Relaxed structures: Al0.3125Ga0.6875As0.5P0.5/In0.125Ga0.875As on GaAs(001)

Each layer is strained to the substrate's lattice, and an alloy is one quasirandom cell.

A superlattice of the two layers (Al9As36Ga35In4P12), relaxed in r2SCAN:
96
Lattice="7.9917 0 0 0 7.9917 0 0 0 33.6333" pbc="T T T"
Ga 0.06 4.015 0.671
Ga 3.938 4.028 0.74
Al 0.022 7.966 0.698
Ga 3.975 7.952 0.713
P 1.99 7.956 2.045
P 6.003 7.976 2.007
P 1.979 4.022 2.072
As 6.014 4.004 2.055
Al 1.991 1.985 3.331
Al 5.999 1.932 3.37
Ga 1.955 5.997 3.4
Al 6.038 6.052 3.407
As 0.013 1.978 4.758
As 3.982 1.979 4.751
P 0.006 6.011 4.756
As 3.991 6.008 4.767
Al 0.001 4.045 6.092
Ga 3.994 3.993 6.147
Ga 0.049 7.938 6.143
Ga 3.941 7.991 6.193
As 1.979 4.008 7.526
As 6.012 4.01 7.526
P 1.977 7.976 7.525
As 6.008 7.978 7.523
Ga 1.942 1.943 8.866
Ga 6.049 1.994 8.908
Ga 1.991 6.045 8.909
Ga 5.996 5.998 8.953
As 3.982 1.973 10.232
P 3.98 6.02 10.235
P 0.013 1.978 10.253
P 0.012 6.01 10.254
Ga 0.048 3.996 11.534
Ga 3.942 4.047 11.54
Ga 3.993 7.941 11.631
Al 0 7.988 11.597
P 2.003 4 12.89
As 5.981 4.005 12.894
P 1.985 7.983 12.93
P 6.005 7.977 12.944
Al 2.015 2.011 14.217
Ga 1.961 5.974 14.225
Al 5.971 1.971 14.258
Al 6.025 6.014 14.293
As 0.01 2.092 15.592
P 0.025 5.912 15.572
As 3.962 6 15.646
As 3.98 1.994 15.688
Ga 0.024 4.061 17.033
Ga 3.972 4.02 17.081
In 0.035 7.946 17.054
Ga 3.952 7.971 17.094
As 6.006 4.104 18.429
As 1.987 4.011 18.529
As 5.907 7.894 18.513
As 2.075 0.003 18.635
Ga 2.003 2.029 19.994
In 5.993 2.024 19.962
Ga 2.01 5.978 20.001
Ga 5.979 5.98 19.983
As 3.999 5.979 21.425
As 7.987 5.994 21.406
As 0.085 2.003 21.486
As 3.915 2.012 21.488
Ga 0.014 4.015 22.862
Ga 3.985 4.008 22.855
Ga 0.014 7.978 22.859
Ga 3.983 7.98 22.854
As 5.992 0.002 24.269
As 2.014 4.01 24.27
As 5.98 3.997 24.25
As 2.001 7.982 24.29
Ga 2.016 2.013 25.683
Ga 5.979 2.013 25.682
Ga 2.015 5.983 25.682
Ga 5.976 5.981 25.679
As 0.01 5.909 27.038
As 3.998 1.996 27.138
As 0.002 2.086 27.057
As 3.984 5.995 27.118
Ga 0.024 4.01 28.546
Ga 3.985 4.008 28.548
In 0.017 7.983 28.563
Ga 3.985 7.977 28.555
As 5.999 4.078 29.924
As 2.007 3.992 30.008
As 5.899 7.901 30.028
As 2.098 0.006 30.091
Ga 2.032 2.012 31.477
In 5.978 2.024 31.491
Ga 2.018 5.979 31.456
Ga 5.978 5.96 31.468
As 0.009 5.997 32.861
As 3.99 5.968 32.901
As 0.109 1.988 32.958
As 3.903 2.013 33.019
